Relaxed structures: Cmm2 V2MoO8(010) on F-43m InP(111)B

4 cells of V2MoO8(010) on 4 of InP(111)B, with [20-1] along [10-1]; the film is strained by +4.1% and −1.4% in the plane and −0.4% along its normal. The learned potential PET-MAD placed the film on the substrate, for up to three pairs of terminations. DFT then relaxed up to 6 Å on each side of the interface, with the rest of the substrate held and the rest of the film rigid, and the same atoms of each slab alone.

The interface (28 In, 12 Mo, 96 O, 28 P and 24 V atoms), relaxed in r2SCAN+rVV10:
188
Lattice="8.3241 0 0 -4.162 7.2089 0 0 0 64.8" pbc="T T F"
In 4.173 2.575 6.883
In -2.222 5.916 6.881
In 2.248 5.921 6.881
P 0.015 0.289 6.998
P -1.818 3.456 6.997
P 1.844 3.461 6.994
P 0.013 7.205 7.066
In 0.009 0.018 9.586
In -2.058 3.595 9.586
In 2.071 3.595 9.583
In 0.01 7.208 9.676
P 2.083 1.206 10.474
P 6.259 1.204 10.475
P 0.007 4.796 10.474
P 4.169 4.805 10.455
In 2.081 1.202 13.014
In 6.243 1.202 13.014
In 0 4.806 13.014
In 4.162 4.806 13.014
P 0 2.403 13.864
P 4.162 2.403 13.864
P -2.081 6.007 13.864
P 2.081 6.007 13.864
In 0 2.403 16.413
In 4.162 2.403 16.413
In -2.081 6.007 16.413
In 2.081 6.007 16.413
P 0 0 17.262
P 4.162 0 17.262
P -2.081 3.604 17.262
P 2.081 3.604 17.262
In 0 0 19.811
In 4.162 0 19.811
In -2.081 3.604 19.811
In 2.081 3.604 19.811
P 2.081 1.202 20.66
P 6.243 1.202 20.66
P 0 4.806 20.66
P 4.162 4.806 20.66
In 2.081 1.202 23.209
In 6.243 1.202 23.209
In 0 4.806 23.209
In 4.162 4.806 23.209
P -0.003 2.397 24.044
P 4.171 2.4 24.032
P 2.083 6.014 24.019
P -2.076 6.008 24.084
In -0.164 2.284 26.623
In 4.275 2.381 26.627
In 2.123 6.115 26.597
In -2.23 5.935 26.712
P 2.043 3.579 27.118
P -0.058 7.159 27.285
P 6.249 3.571 27.641
P 4.128 7.19 27.664
In 2.266 3.846 29.531
O 4.194 4.604 30.083
O 3.151 1.994 30.36
O 1.613 5.663 30.376
O 0.616 2.441 30.54
O 6.176 1.42 30.611
O -2.193 6.751 30.612
O -1.652 4.255 30.942
V 1.921 1.193 31.107
V -1.067 2.692 31.14
V 5.11 5.317 31.233
V 2.161 6.95 31.309
O 3.818 6.787 31.566
O 2.176 1.239 32.764
O -0.91 2.507 32.773
O 4.687 4.71 32.766
O 1.395 6.835 32.809
O 0.346 4.867 34.584
O 2.958 5.728 34.636
O 3.943 0.38 34.658
O 0.873 2.231 34.706
O 3.477 3.02 34.666
O -2.171 3.944 34.692
Mo 4.328 4.48 34.739
Mo 1.194 6.321 34.745
O -2.817 6.629 34.714
Mo 2.194 0.888 34.777
Mo -0.94 2.6 34.821
O 6.53 1.136 34.889
O 2.352 1.103 36.612
O -0.77 2.905 36.612
O 4.433 4.708 36.612
O 1.311 6.51 36.612
V 2.146 0.716 38.324
O 6.482 1.211 38.298
V -0.976 2.518 38.324
O 3.36 3.013 38.298
V 4.227 4.321 38.324
O 0.239 4.815 38.298
V 1.105 6.123 38.324
O -2.883 6.617 38.298
O 3.87 0.151 38.741
O 0.749 1.953 38.741
O 5.951 3.755 38.741
O 2.829 5.557 38.741
O 2.309 1.049 40.31
O -0.813 2.851 40.31
O 4.39 4.654 40.31
O 1.268 6.456 40.31
O 8.045 0.305 40.747
V 0.585 1.615 40.723
O 4.923 2.107 40.747
V 5.787 3.417 40.723
O 1.802 3.909 40.747
V 2.666 5.22 40.723
O -1.319 5.712 40.747
V -0.456 7.022 40.723
O 3.91 0.2 42.437
O 0.788 2.002 42.437
O 5.991 3.804 42.437
O 2.869 5.607 42.437
O 8.087 0.241 44.309
O 2.413 1.185 44.308
Mo 0.649 1.665 44.306
O 4.965 2.043 44.309
O -0.709 2.988 44.308
Mo 5.852 3.467 44.306
O 1.844 3.846 44.309
O 4.494 4.79 44.308
Mo 2.73 5.27 44.306
O -1.278 5.648 44.309
O 1.372 6.592 44.308
Mo -0.391 7.072 44.306
O 3.912 0.202 46.176
O 0.791 2.004 46.176
O 5.993 3.807 46.176
O 2.872 5.609 46.176
O 8.042 0.309 47.862
V 0.585 1.617 47.888
O 4.921 2.112 47.862
V 5.787 3.42 47.888
O 1.799 3.914 47.862
V 2.666 5.222 47.888
O -1.322 5.716 47.862
V -0.456 7.024 47.888
O 2.309 1.052 48.304
O -0.812 2.854 48.304
O 4.39 4.656 48.304
O 1.269 6.458 48.304
O 3.869 0.148 49.874
O 0.748 1.95 49.874
O 5.95 3.752 49.874
O 2.829 5.555 49.874
V 2.146 0.714 50.287
O 6.484 1.206 50.311
V -0.976 2.516 50.287
O 3.363 3.008 50.311
V 4.227 4.319 50.287
O 0.241 4.811 50.311
V 1.105 6.121 50.287
O -2.88 6.613 50.311
O 2.349 1.101 52.001
O -0.772 2.903 52.001
O 4.43 4.705 52.001
O 1.309 6.508 52.001
O 3.953 0.321 53.87
Mo 2.146 0.831 53.873
O 6.512 1.171 53.869
O 0.832 2.123 53.87
Mo -0.976 2.634 53.873
O 3.39 2.973 53.869
O 6.034 3.925 53.87
Mo 4.227 4.436 53.873
O 0.269 4.776 53.869
O 2.913 5.727 53.87
Mo 1.105 6.238 53.873
O -2.853 6.578 53.869
O 2.35 1.11 55.746
O -0.771 2.912 55.746
O 4.431 4.714 55.746
O 1.31 6.516 55.746
V 2.277 0.889 57.473
V -0.845 2.692 57.473
V 4.358 4.494 57.473
V 1.236 6.296 57.473
O 6.624 1.357 57.653
O 3.502 3.16 57.653
O 0.381 4.962 57.653
O -2.741 6.764 57.653
O 3.909 0.371 57.904
O 0.788 2.173 57.904
O 5.99 3.975 57.904
O 2.869 5.778 57.904

The strained slab of Cmm2 V2MoO8(010) alone (12 Mo, 96 O and 24 V atoms), relaxed in r2SCAN+rVV10:
132
Lattice="8.3241 0 0 -4.162 7.2089 0 0 0 40.96" pbc="T T F"
O 4.6 4.559 6.572
O -1.275 2.978 6.796
O 2.556 2.298 7.011
O -2.771 7.116 7.019
O 4.376 0.245 7.098
O 0.857 4.709 7.346
O 3.009 6.497 7.449
V 2.727 0.865 7.623
V 4.75 5.628 7.694
V 1.364 6.303 7.734
V -0.692 3.898 7.928
O -1.786 5.163 8.272
O 2.488 1.017 9.371
O -0.557 2.935 9.423
O 4.264 4.908 9.35
O 1.182 6.446 9.406
Mo 2.106 0.918 11.243
O 6.495 1.252 11.197
Mo -1.024 2.737 11.243
O 3.337 3.089 11.178
O 5.981 3.957 11.153
Mo 4.151 4.572 11.179
O -2.905 6.656 11.242
O 3.988 0.445 11.321
O 0.859 2.178 11.28
O 0.145 4.851 11.337
O 2.839 5.829 11.305
Mo 1.009 6.307 11.328
O 2.366 1.127 13.117
O -0.755 2.93 13.117
O 4.447 4.732 13.117
O 1.326 6.534 13.117
V 2.16 0.74 14.829
O 6.496 1.235 14.803
V -0.961 2.543 14.829
O 3.375 3.037 14.803
V 4.241 4.345 14.829
O 0.253 4.839 14.803
V 1.12 6.147 14.829
O -2.868 6.641 14.803
O 3.885 0.175 15.245
O 0.763 1.977 15.245
O 5.966 3.779 15.245
O 2.844 5.582 15.245
O 2.323 1.073 16.814
O -0.798 2.876 16.814
O 4.404 4.678 16.814
O 1.283 6.48 16.814
V 0.599 1.639 17.228
V 5.802 3.442 17.228
V 2.68 5.244 17.228
V -0.441 7.046 17.228
O 8.06 0.329 17.252
O 4.938 2.131 17.252
O 1.817 3.934 17.252
O -1.305 5.736 17.252
O 3.925 0.224 18.942
O 0.803 2.026 18.942
O 6.006 3.828 18.942
O 2.884 5.631 18.942
O 8.102 0.265 20.814
O 2.427 1.21 20.813
Mo 0.664 1.689 20.811
O 4.98 2.067 20.814
O -0.695 3.012 20.813
Mo 5.866 3.492 20.811
O 1.858 3.87 20.814
O 4.508 4.814 20.813
Mo 2.745 5.294 20.811
O -1.263 5.672 20.814
O 1.387 6.616 20.813
Mo -0.377 7.096 20.811
O 3.927 0.226 22.681
O 0.805 2.029 22.681
O 6.008 3.831 22.681
O 2.886 5.633 22.681
O 8.057 0.334 24.367
V 0.599 1.641 24.393
O 4.935 2.136 24.367
V 5.802 3.444 24.393
O 1.814 3.938 24.367
V 2.68 5.246 24.393
O -1.308 5.74 24.367
V -0.441 7.048 24.393
O 2.324 1.076 24.809
O -0.798 2.878 24.809
O 4.405 4.68 24.809
O 1.283 6.483 24.809
O 3.884 0.172 26.378
O 0.762 1.974 26.378
O 5.965 3.777 26.378
O 2.844 5.579 26.378
V 2.16 0.738 26.792
O 6.499 1.23 26.816
V -0.961 2.54 26.792
O 3.377 3.033 26.816
V 4.241 4.343 26.792
O 0.256 4.835 26.816
V 1.12 6.145 26.792
O -2.866 6.637 26.816
O 2.364 1.125 28.506
O -0.758 2.927 28.506
O 4.445 4.73 28.506
O 1.323 6.532 28.506
O 3.968 0.345 30.374
Mo 2.16 0.855 30.378
O 6.527 1.195 30.374
O 0.846 2.147 30.374
Mo -0.961 2.658 30.378
O 3.405 2.998 30.374
O -2.275 3.949 30.374
Mo 4.241 4.46 30.378
O 0.283 4.8 30.374
O 2.927 5.751 30.374
Mo 1.12 6.262 30.378
O -2.838 6.602 30.374
O 2.365 1.134 32.251
O -0.756 2.936 32.251
O 4.446 4.738 32.251
O 1.325 6.54 32.251
V 2.291 0.914 33.978
V -0.83 2.716 33.978
V 4.372 4.518 33.978
V 1.251 6.32 33.978
O 6.638 1.381 34.157
O 3.517 3.184 34.157
O 0.395 4.986 34.157
O -2.726 6.788 34.157
O 3.924 0.395 34.409
O 0.803 2.197 34.409
O 6.005 3.999 34.409
O 2.884 5.802 34.409

The interface (28 In, 12 Mo, 96 O, 28 P and 24 V atoms), relaxed in r2SCAN+rVV10:
188
Lattice="8.3241 0 0 -4.162 7.2089 0 0 0 67.2" pbc="T T F"
P -2.079 6.01 7.446
In -2.077 3.839 9.014
In -3.952 7.098 9.02
In -0.203 7.091 9.021
P 6.247 1.202 9.603
In 2.088 3.614 9.905
P 2.087 1.191 10.195
P -0.014 4.817 10.194
P 4.189 4.822 10.195
In 6.242 1.203 12.383
In 2.081 1.203 12.72
In 0.002 4.806 12.72
In 4.161 4.806 12.721
P 0 2.403 13.48
P 4.162 2.403 13.48
P -2.081 6.007 13.48
P 2.081 6.007 13.48
In 0 2.403 16.029
In 4.162 2.403 16.029
In -2.081 6.007 16.029
In 2.081 6.007 16.029
P 0 0 16.878
P 4.162 0 16.878
P -2.081 3.604 16.878
P 2.081 3.604 16.878
In 0 0 19.427
In 4.162 0 19.427
In -2.081 3.604 19.427
In 2.081 3.604 19.427
P 2.081 1.202 20.277
P 6.243 1.202 20.277
P 0 4.806 20.277
P 4.162 4.806 20.277
In 2.081 1.202 22.825
In 6.243 1.202 22.825
In 0 4.806 22.825
In 4.162 4.806 22.825
P 0 2.403 23.675
P 4.162 2.403 23.675
P -2.081 6.007 23.675
P 2.081 6.007 23.675
In 0.015 2.406 26.226
In 2.04 6.026 26.232
In -2.082 6.056 26.213
In 4.137 2.342 26.252
P 8.306 0.006 27.04
P -2.083 3.637 26.972
P 2.077 3.626 27.109
P -0.028 7.162 27.239
In 5.939 3.652 29.457
In 8.196 0.161 29.569
In 2.345 3.757 29.671
In 4.119 0.195 29.883
P 6.226 1.401 30.445
P 1.933 1.384 30.45
P 4.248 5.063 30.621
O -0.391 6.114 31.523
O 1.958 1.285 32.03
O 2.591 3.693 32.473
O -0.369 1.903 32.734
O 2.274 6.799 32.679
O 4.784 2.222 32.844
O -2.308 4.616 32.775
V 6.394 1.147 33.032
V 4.315 3.836 32.987
V -0.823 5.439 33.05
V 1.219 2.66 33.115
O 0.325 4.218 33.412
O -0.923 6.353 34.486
O 1.606 2.169 34.612
O 4.178 4.297 34.586
O 6.299 1.185 34.759
O -2.586 5.485 36.444
O 4.763 0.049 36.517
O -0.357 1.885 36.495
O 2.596 3.711 36.519
O 0.028 4.554 36.474
O 3.197 6.361 36.476
Mo 6.516 0.621 36.587
O 5.273 2.747 36.642
Mo 4.417 4.204 36.621
Mo -0.788 6.028 36.571
Mo 1.4 2.305 36.685
O 2.262 0.846 36.761
O 6.392 0.849 38.455
O 1.189 2.651 38.455
O 4.311 4.453 38.455
O -0.892 6.255 38.455
O 2.121 0.875 40.141
O 5.243 2.677 40.141
O 0.04 4.479 40.141
O 3.162 6.281 40.141
V 6.624 0.477 40.167
V 1.422 2.279 40.167
V 4.543 4.081 40.167
V -0.659 5.883 40.167
O -0.348 1.688 40.583
O 2.774 3.49 40.583
O -2.429 5.292 40.583
O 0.693 7.094 40.583
O 6.417 0.784 42.152
O 1.215 2.587 42.152
O 4.336 4.389 42.152
O -0.866 6.191 42.152
V -0.137 1.377 42.566
O 3.687 1.776 42.59
V 2.984 3.179 42.566
O -1.516 3.578 42.59
V -2.218 4.981 42.566
O 1.606 5.38 42.59
V 0.903 6.784 42.566
O -3.597 7.183 42.59
O -0.37 1.747 44.28
O 2.751 3.549 44.28
O -2.451 5.351 44.28
O 0.67 7.153 44.28
Mo -0.148 1.458 46.149
Mo 2.973 3.26 46.149
Mo -2.229 5.062 46.149
Mo 0.892 6.864 46.149
O 6.351 0.943 46.151
O 3.763 1.78 46.152
O 1.149 2.745 46.151
O -1.439 3.583 46.152
O 4.27 4.547 46.151
O 1.682 5.385 46.152
O -0.932 6.349 46.151
O -3.52 7.187 46.152
O -0.371 1.75 48.019
O 2.75 3.552 48.019
O -2.452 5.354 48.019
O 0.669 7.156 48.019
V -0.139 1.378 49.73
O 3.682 1.776 49.705
V 2.982 3.18 49.73
O -1.521 3.578 49.705
V -2.22 4.982 49.73
O 1.601 5.38 49.705
V 0.901 6.785 49.73
O -3.602 7.182 49.705
O 6.415 0.786 50.147
O 1.213 2.589 50.147
O 4.335 4.391 50.147
O -0.868 6.193 50.147
O -0.346 1.686 51.716
O 2.776 3.488 51.716
O -2.427 5.29 51.716
O 0.695 7.092 51.716
V 6.626 0.476 52.13
V 1.424 2.278 52.13
V 4.545 4.08 52.13
V -0.657 5.883 52.13
O 2.126 0.875 52.154
O 5.248 2.677 52.154
O 0.045 4.479 52.154
O 3.167 6.282 52.154
O 6.393 0.846 53.843
O 1.19 2.648 53.843
O 4.312 4.45 53.843
O -0.891 6.252 53.843
O 4.749 0.042 55.712
Mo 6.525 0.534 55.716
O 2.17 0.881 55.712
O -0.453 1.844 55.712
Mo 1.322 2.337 55.716
O 5.292 2.683 55.712
O 2.668 3.647 55.712
Mo 4.444 4.139 55.716
O 0.089 4.486 55.712
O -2.534 5.449 55.712
Mo -0.759 5.941 55.716
O 3.211 6.288 55.712
O 6.386 0.851 57.589
O 1.183 2.653 57.589
O 4.305 4.455 57.589
O -0.898 6.258 57.589
V 6.54 0.677 59.316
V 1.337 2.479 59.316
V 4.459 4.281 59.316
V -0.744 6.084 59.316
O 2.065 1.071 59.495
O 5.187 2.873 59.495
O -0.016 4.676 59.495
O 3.106 6.478 59.495
O 4.684 0.03 59.747
O -0.519 1.832 59.747
O 2.603 3.634 59.747
O -2.6 5.436 59.747
